Relaxed structures from a DFT study of S on As's site at the perfect screw dislocation in GaAs (F-43m)

They can include metastable forms and reference structures, such as a clean host or a free molecule. Learned potentials proposed many of the starting structures, and made any amorphous part.

The host after the guest has left (288 As and 288 Ga atoms), relaxed in r2SCAN:
576
Lattice="21.2493 -19.6576 2.0034 20.655 19.6576 -2.0062 0 0 16.0337" pbc="T T T"
Ga 30.104 10.239 -0.961
As 13.834 9.364 -0.778
Ga 13.835 6.906 -0.687
As 27.77 9.48 -0.735
Ga 16.15 10.189 -0.611
Ga 23.123 10.263 -0.557
As 16.145 12.645 -0.594
Ga 25.431 13.56 -0.593
As 18.512 6.122 -0.497
As 25.458 6.188 -0.528
Ga 20.82 6.965 -0.472
As 20.811 9.419 -0.527
As 23.116 12.719 -0.509
Ga 18.456 13.48 -0.491
Ga 25.471 3.735 -0.353
As 18.433 15.934 -0.36
As 23.17 2.886 -0.282
Ga 18.541 3.67 -0.342
Ga 20.734 16.784 -0.314
As 20.647 19.233 -0.063
Ga 16.435 0.378 -0.033
Ga 23.202 0.436 -0.007
Ga 40.697 0.396 -0.01
As 27.795 -0.381 0.071
Ga 5.793 0.482 0.11
As 25.691 -3.668 0.413
Ga 14.126 -2.956 0.39
As 5.689 2.921 0.385
Ga 35.962 3.609 0.429
Ga 27.997 -2.809 0.498
Ga 30.04 0.497 0.471
As 33.661 2.743 0.627
Ga 8.004 3.695 0.622
As 11.857 -3.883 0.698
As 8.009 6.16 0.735
As 30.406 -6.938 0.837
Ga 11.813 -6.298 0.777
Ga 31.281 6.964 0.917
As 10.335 9.401 0.978
As 31.29 9.42 0.992
As 9.46 -6.965 1.125
Ga 10.329 6.941 1.063
Ga 32.713 -6.109 1.153
As 32.695 -3.629 1.2
Ga 12.666 10.18 1.187
As 12.73 2.784 1.335
Ga 28.95 3.848 1.349
As 28.934 6.27 1.255
Ga 26.609 10.297 1.308
As 15.017 6.092 1.364
As 17.323 9.38 1.412
As 24.293 9.461 1.436
As 26.614 12.753 1.369
Ga 14.981 13.452 1.401
Ga 35.025 -2.912 1.542
Ga 7.046 -2.768 1.526
Ga 15.032 3.635 1.524
As 21.987 6.158 1.546
Ga 17.331 6.925 1.478
Ga 24.295 7.007 1.479
Ga 19.635 10.218 1.473
As 19.626 12.673 1.508
Ga 21.935 13.515 1.516
As 4.744 -3.639 1.578
As 26.664 2.911 1.636
As 10.72 -0.569 1.666
As 19.71 2.85 1.705
Ga 22.008 3.704 1.7
As 21.903 15.968 1.662
As 34.913 -0.465 1.857
Ga 12.954 0.369 1.926
As 17.502 -0.455 2.045
As 24.339 -0.398 2.04
Ga 2.274 0.436 1.989
Ga 19.791 0.404 2.006
Ga 26.605 0.443 1.996
Ga 37.228 0.375 1.968
As 6.967 -0.333 2.091
As 20 -16.812 2.282
Ga 22.304 -15.959 2.302
As 22.194 -3.696 2.308
Ga 17.572 -2.906 2.289
As 22.28 -13.505 2.444
As 15.271 -3.753 2.413
Ga 24.494 -2.842 2.352
As 37.175 2.815 2.372
Ga 4.532 3.727 2.405
Ga 17.623 -12.747 2.492
Ga 24.592 -12.667 2.519
As 17.618 -10.288 2.546
Ga 19.931 -9.448 2.497
As 19.92 -6.992 2.45
Ga 15.281 -6.207 2.546
Ga 22.23 -6.15 2.456
As 15.308 -13.584 2.593
As 24.591 -10.208 2.551
As 26.909 -6.909 2.612
As 29.263 -3.621 2.619
Ga 10.616 -2.914 2.618
Ga 26.905 -9.365 2.683
As 9.178 3.011 2.724
Ga 32.483 3.664 2.743
Ga 12.967 -9.477 2.764
As 12.97 -7.027 2.779
Ga 29.238 -6.093 2.783
As 32.477 6.123 2.848
Ga 30 0.644 2.984
Ga 30.112 10.256 3.049
Ga 9.082 0.606 3.07
As 11.523 6.106 3.136
As 33.92 -7.028 3.15
Ga 8.29 -6.096 3.194
Ga 11.525 3.64 3.233
As 13.838 9.364 3.239
Ga 31.589 -2.92 3.276
As 30.136 3.048 3.314
Ga 13.844 6.909 3.327
Ga 27.769 7.043 3.297
As 27.778 9.49 3.286
As 8.317 -3.626 3.364
Ga 16.154 10.185 3.399
As 16.153 12.639 3.416
Ga 25.425 13.551 3.416
As 36.228 -3.752 3.52
As 18.501 6.115 3.512
As 25.464 6.198 3.479
Ga 20.811 6.961 3.537
As 20.804 9.416 3.482
Ga 23.117 10.258 3.453
As 23.111 12.713 3.499
Ga 18.462 13.48 3.519
Ga 3.549 -2.836 3.64
As 16.218 2.813 3.596
Ga 25.483 3.744 3.606
Ga 38.527 -2.906 3.666
As 23.185 2.891 3.726
Ga 18.527 3.66 3.669
As 18.441 15.934 3.653
Ga 20.74 16.788 3.7
As 38.47 -0.454 3.909
As 3.391 -0.396 3.973
As 20.965 -0.424 4.034
As 27.914 -0.324 3.988
Ga 16.268 0.375 3.987
Ga 23.24 0.444 4.018
Ga 33.946 0.364 4.002
Ga 40.759 0.4 3.981
As 20.663 19.237 3.966
As 13.942 -0.482 4.082
Ga 5.658 0.437 4.066
As 31.714 -0.581 4.242
As 23.478 -16.774 4.282
Ga 18.828 -16 4.321
As 18.739 -3.727 4.308
Ga 21.039 -2.875 4.284
Ga 18.763 -6.181 4.449
As 25.698 -3.643 4.409
Ga 14.083 -2.926 4.399
As 5.71 2.904 4.393
Ga 36.008 3.634 4.445
As 18.802 -13.543 4.473
As 25.759 -13.477 4.529
Ga 21.113 -12.7 4.458
As 21.104 -10.243 4.502
Ga 23.419 -9.403 4.539
As 16.454 -7.021 4.535
As 23.411 -6.945 4.484
Ga 28.002 -2.773 4.47
Ga 14.15 -12.756 4.643
Ga 16.46 -9.475 4.569
Ga 25.726 -6.104 4.572
As 33.706 2.78 4.617
Ga 28.073 -12.659 4.701
As 14.148 -10.306 4.718
As 28.075 -10.206 4.708
As 11.748 -3.661 4.686
Ga 7.997 3.829 4.681
As 30.413 -6.973 4.842
Ga 11.762 -6.145 4.779
As 7.986 6.25 4.758
Ga 30.402 -9.428 4.932
Ga 31.291 6.956 4.917
As 10.338 9.405 4.989
As 31.29 9.413 4.996
As 9.452 -6.94 5.143
Ga 10.331 6.95 5.069
Ga 32.771 -6.309 5.155
As 32.819 -3.892 5.198
Ga 12.675 10.154 5.223
Ga 28.938 3.784 5.347
As 28.954 6.225 5.266
Ga 26.602 10.289 5.323
As 12.721 2.734 5.376
As 15.009 6.076 5.382
As 17.321 9.375 5.424
As 24.288 9.455 5.446
As 26.599 12.742 5.386
Ga 14.993 13.431 5.418
Ga 35.09 -2.962 5.543
Ga 7.062 -2.809 5.503
Ga 15.028 3.612 5.547
Ga 17.324 6.918 5.49
Ga 24.292 7.001 5.486
Ga 19.634 10.218 5.484
As 19.629 12.674 5.52
Ga 21.94 13.52 5.526
As 4.747 -3.654 5.583
As 26.649 2.938 5.636
As 21.984 6.159 5.554
Ga 9.043 0.554 5.676
As 19.711 2.851 5.709
Ga 22.011 3.706 5.701
As 21.914 15.975 5.672
As 35.164 -0.51 5.891
Ga 26.726 0.498 5.94
As 17.509 -0.459 5.994
As 6.832 -0.389 6.022
As 24.441 -0.384 6.047
Ga 2.295 0.437 6.035
Ga 19.793 0.403 5.984
Ga 37.406 0.371 5.983
Ga 12.853 0.33 6.143
As 20.01 -16.811 6.288
Ga 22.31 -15.963 6.307
As 22.215 -3.683 6.322
Ga 17.566 -2.907 6.285
As 15.267 -3.759 6.395
Ga 24.522 -2.835 6.363
As 37.205 2.804 6.38
Ga 4.531 3.726 6.388
As 22.286 -13.507 6.452
Ga 17.635 -12.733 6.504
Ga 24.596 -12.668 6.529
Ga 19.939 -9.438 6.509
As 19.929 -6.982 6.464
Ga 15.281 -6.213 6.541
Ga 22.241 -6.14 6.467
As 15.322 -13.566 6.611
As 17.626 -10.276 6.56
As 24.587 -10.213 6.558
As 26.9 -6.937 6.612
As 29.22 -3.671 6.594
Ga 12.965 -9.477 6.738
Ga 26.905 -9.395 6.684
As 12.963 -7.024 6.727
As 9.17 2.868 6.657
Ga 32.523 3.648 6.748
Ga 29.224 -6.135 6.78
Ga 10.612 -3.015 6.832
As 31.777 -0.659 6.778
As 32.47 6.11 6.856
Ga 31.575 -3.091 7.098
As 10.698 -0.59 7.091
As 11.506 6.103 7.141
Ga 30.105 10.236 7.057
As 33.936 -7.066 7.205
Ga 8.267 -6.105 7.216
Ga 11.479 3.641 7.21
As 30.154 2.992 7.33
Ga 13.836 6.895 7.344
Ga 27.773 7.014 7.303
As 13.837 9.348 7.267
As 27.776 9.463 7.291
As 8.273 -3.649 7.405
Ga 16.153 10.177 7.414
As 16.152 12.631 7.437
Ga 25.428 13.561 7.43
As 36.243 -3.777 7.548
As 18.508 6.125 7.522
As 25.462 6.19 7.489
Ga 20.817 6.968 7.546
As 20.807 9.422 7.493
Ga 23.12 10.264 7.462
As 23.113 12.72 7.512
Ga 18.461 13.474 7.533
Ga 3.562 -2.825 7.647
Ga 29.933 0.619 7.604
As 16.242 2.817 7.613
Ga 25.473 3.74 7.632
Ga 38.537 -2.918 7.684
As 23.179 2.886 7.731
Ga 18.539 3.674 7.676
As 18.441 15.926 7.673
Ga 20.739 16.783 7.712
Ga 33.89 0.327 7.864
As 38.507 -0.47 7.962
As 3.489 -0.382 8
As 20.958 -0.418 8.033
Ga 16.431 0.381 7.988
Ga 23.259 0.438 8.01
Ga 40.771 0.399 8.011
As 20.664 19.232 7.979
As 14.19 -0.505 8.068
As 27.832 -0.407 8.081
Ga 5.792 0.482 8.129
As 23.477 -16.771 8.296
Ga 18.846 -15.993 8.333
As 18.731 -3.719 8.313
Ga 21.035 -2.87 8.289
As 25.711 -3.657 8.42
Ga 14.125 -2.955 8.408
As 5.688 2.922 8.403
Ga 35.991 3.594 8.446
As 18.81 -13.54 8.482
As 25.762 -13.477 8.541
Ga 21.119 -12.699 8.466
As 21.109 -10.243 8.511
Ga 23.422 -9.405 8.549
As 16.443 -7.014 8.545
As 23.413 -6.948 8.493
Ga 18.756 -6.176 8.457
Ga 28.046 -2.867 8.533
Ga 16.451 -9.472 8.579
Ga 25.73 -6.117 8.579
As 33.677 2.725 8.629
Ga 8.003 3.695 8.64
Ga 14.144 -12.745 8.657
Ga 28.069 -12.639 8.745
As 14.128 -10.283 8.726
As 28.072 -10.192 8.733
As 11.855 -3.883 8.717
Ga 11.812 -6.298 8.796
As 8.008 6.161 8.754
Ga 30.404 -9.422 8.943
As 30.405 -6.963 8.851
Ga 31.289 6.943 8.934
As 10.332 9.403 8.999
As 31.287 9.403 9.007
As 9.459 -6.968 9.143
Ga 32.744 -6.227 9.148
Ga 10.327 6.943 9.082
As 32.751 -3.787 9.174
Ga 12.66 10.187 9.226
As 28.956 6.197 9.275
Ga 26.611 10.285 9.328
As 12.728 2.785 9.354
Ga 28.931 3.754 9.406
As 15.015 6.094 9.395
As 17.322 9.38 9.439
As 26.615 12.745 9.388
Ga 14.976 13.45 9.423
Ga 35.057 -2.946 9.528
Ga 7.043 -2.766 9.546
Ga 15.03 3.636 9.548
Ga 17.33 6.925 9.5
Ga 24.295 7.002 9.497
As 24.293 9.456 9.453
Ga 19.634 10.219 9.495
As 19.624 12.672 9.535
Ga 21.932 13.515 9.538
As 4.741 -3.638 9.601
As 21.987 6.157 9.562
As 10.716 -0.568 9.684
As 19.712 2.849 9.718
As 26.639 2.919 9.655
Ga 22.011 3.703 9.714
As 21.9 15.967 9.689
As 35.03 -0.507 9.867
Ga 12.948 0.37 9.945
Ga 2.285 0.437 10.018
Ga 19.8 0.402 10.016
Ga 37.309 0.351 9.97
Ga 26.694 0.489 10.043
As 17.508 -0.455 10.058
As 24.421 -0.399 10.063
As 6.963 -0.332 10.112
As 20.015 -16.811 10.304
Ga 22.314 -15.955 10.322
As 22.212 -3.69 10.324
Ga 17.573 -2.907 10.305
As 15.271 -3.755 10.429
Ga 24.523 -2.851 10.374
As 37.178 2.791 10.396
Ga 4.534 3.73 10.425
As 22.284 -13.502 10.463
Ga 17.626 -12.749 10.511
Ga 24.594 -12.666 10.537
Ga 19.934 -9.447 10.514
As 19.926 -6.989 10.467
Ga 22.238 -6.146 10.473
As 15.31 -13.595 10.611
As 17.62 -10.289 10.564
As 24.59 -10.209 10.569
As 26.904 -6.915 10.627
Ga 15.28 -6.21 10.563
As 29.248 -3.647 10.639
Ga 10.614 -2.914 10.636
Ga 26.903 -9.369 10.699
As 31.73 -0.468 10.662
As 9.177 3.014 10.742
Ga 12.965 -9.485 10.782
As 12.968 -7.034 10.796
Ga 29.234 -6.112 10.797
Ga 32.476 3.631 10.798
As 32.464 6.095 10.869
Ga 31.576 -2.863 11.09
Ga 9.079 0.609 11.088
Ga 30.11 10.244 11.065
As 33.909 -7.019 11.201
Ga 8.288 -6.099 11.211
As 11.522 6.111 11.155
Ga 11.525 3.644 11.252
Ga 27.78 7 11.32
As 13.829 9.385 11.275
As 27.782 9.458 11.297
As 8.316 -3.629 11.382
As 30.125 2.979 11.399
Ga 13.839 6.924 11.355
Ga 16.149 10.196 11.423
As 16.139 12.65 11.446
Ga 25.425 13.551 11.43
As 36.209 -3.758 11.547
As 18.502 6.112 11.529
As 25.463 6.189 11.497
As 20.806 9.413 11.5
Ga 23.118 10.255 11.47
As 23.112 12.71 11.516
Ga 18.451 13.484 11.543
As 16.22 2.809 11.612
Ga 20.812 6.958 11.554
Ga 38.51 -2.913 11.689
Ga 3.545 -2.833 11.663
As 23.179 2.883 11.74
Ga 18.529 3.657 11.684
Ga 25.473 3.74 11.66
As 18.421 15.937 11.681
Ga 20.723 16.787 11.723
Ga 29.996 0.586 11.813
Ga 33.73 0.328 11.893
As 38.457 -0.465 11.956
As 3.391 -0.394 12.004
As 20.975 -0.428 12.037
Ga 16.268 0.371 11.999
Ga 23.256 0.435 12.027
Ga 40.745 0.395 12.018
As 20.642 19.235 12.002
As 13.94 -0.484 12.096
As 27.83 -0.392 12.134
Ga 5.658 0.44 12.092
As 23.481 -16.772 12.304
Ga 18.824 -16.005 12.341
As 18.741 -3.732 12.322
Ga 21.041 -2.879 12.298
As 25.7 -3.657 12.439
Ga 14.08 -2.929 12.414
As 5.712 2.908 12.413
As 18.799 -13.549 12.493
As 25.762 -13.473 12.548
Ga 21.111 -12.703 12.477
As 21.102 -10.246 12.521
As 23.407 -6.95 12.503
Ga 18.761 -6.187 12.465
Ga 35.958 3.592 12.464
Ga 16.453 -9.485 12.586
Ga 23.416 -9.408 12.558
As 16.451 -7.029 12.552
Ga 25.723 -6.115 12.595
Ga 28.027 -2.851 12.556
Ga 14.142 -12.778 12.664
Ga 28.076 -12.65 12.719
As 14.141 -10.323 12.735
As 28.077 -10.197 12.726
As 11.747 -3.665 12.701
As 33.649 2.733 12.675
Ga 7.999 3.836 12.699
Ga 11.759 -6.15 12.795
As 7.989 6.258 12.776
Ga 30.403 -9.407 12.95
As 30.403 -6.949 12.862
Ga 31.276 6.941 12.947
As 10.335 9.426 13.005
As 31.285 9.402 13.012
Ga 32.726 -6.159 13.149
Ga 10.334 6.966 13.086
As 9.451 -6.949 13.157
As 32.715 -3.713 13.171
Ga 12.652 10.233 13.235
As 28.948 6.188 13.301
Ga 26.603 10.287 13.327
As 12.723 2.734 13.391
As 15.012 6.075 13.396
As 17.322 9.377 13.44
As 26.601 12.739 13.394
Ga 14.965 13.474 13.435
Ga 35.024 -2.923 13.537
Ga 7.063 -2.809 13.519
Ga 28.933 3.738 13.48
Ga 17.326 6.919 13.506
Ga 24.293 6.997 13.507
As 24.29 9.451 13.459
Ga 19.635 10.218 13.5
As 19.629 12.674 13.535
Ga 21.94 13.519 13.541
As 4.748 -3.654 13.599
Ga 15.03 3.61 13.562
As 21.985 6.154 13.568
Ga 9.046 0.556 13.694
As 19.71 2.847 13.722
As 26.627 2.918 13.676
Ga 22.01 3.701 13.721
As 21.912 15.974 13.686
As 34.959 -0.488 13.869
As 17.506 -0.464 14.001
As 6.837 -0.389 14.042
Ga 19.789 0.398 13.986
Ga 37.249 0.352 13.97
As 24.391 -0.395 14.079
Ga 2.28 0.437 14.062
Ga 26.665 0.484 14.071
Ga 12.856 0.329 14.158
As 20.003 -16.815 14.31
Ga 22.305 -15.964 14.326
As 22.205 -3.693 14.339
Ga 17.564 -2.913 14.297
As 15.264 -3.764 14.409
Ga 24.51 -2.844 14.389
As 37.169 2.792 14.401
Ga 4.53 3.728 14.406
As 22.285 -13.509 14.47
Ga 17.616 -12.751 14.521
Ga 24.596 -12.665 14.546
Ga 19.929 -9.449 14.526
As 19.922 -6.991 14.481
Ga 22.233 -6.149 14.486
As 15.302 -13.597 14.629
As 17.616 -10.291 14.578
As 24.59 -10.21 14.577
As 26.905 -6.925 14.636
Ga 15.277 -6.218 14.557
Ga 26.909 -9.384 14.703
As 12.959 -7.031 14.742
As 29.248 -3.635 14.65
As 9.173 2.871 14.673
Ga 12.96 -9.486 14.755
Ga 29.227 -6.096 14.805
Ga 10.613 -3.015 14.847
Ga 32.395 3.633 14.835
As 31.558 -0.371 14.878
As 32.452 6.101 14.884
Ga 31.565 -2.777 15.114
As 10.701 -0.59 15.107
As 33.887 -6.959 15.215
Ga 8.269 -6.108 15.229
Ga 11.482 3.643 15.224
As 11.507 6.107 15.154
Ga 27.761 7.038 15.311
As 8.275 -3.651 15.419
As 30.097 2.854 15.433
As 36.187 -3.733 15.56
As 16.245 2.812 15.627
Ga 38.492 -2.904 15.702
Ga 3.561 -2.825 15.661
Ga 33.663 0.312 15.902
As 38.402 -0.456 15.967
As 3.49 -0.383 16.015
As 20.918 -0.425 16.046
As 14.194 -0.506 16.082
As 23.474 -16.77 16.314
Ga 18.816 -16.007 16.347
As 18.721 -3.726 16.329
Ga 21.022 -2.875 16.304
As 18.798 -13.551 16.498
Ga 21.109 -12.707 16.481
As 21.102 -10.251 16.527
As 23.405 -6.956 16.512
Ga 18.749 -6.182 16.474
As 25.764 -13.474 16.559
Ga 16.443 -9.478 16.595
Ga 23.415 -9.411 16.566
As 16.438 -7.02 16.561
Ga 25.719 -6.12 16.599
Ga 14.124 -12.757 16.673
As 14.122 -10.291 16.742
Ga 28.071 -12.631 16.763
As 28.077 -10.181 16.752
Ga 30.409 -9.402 16.963
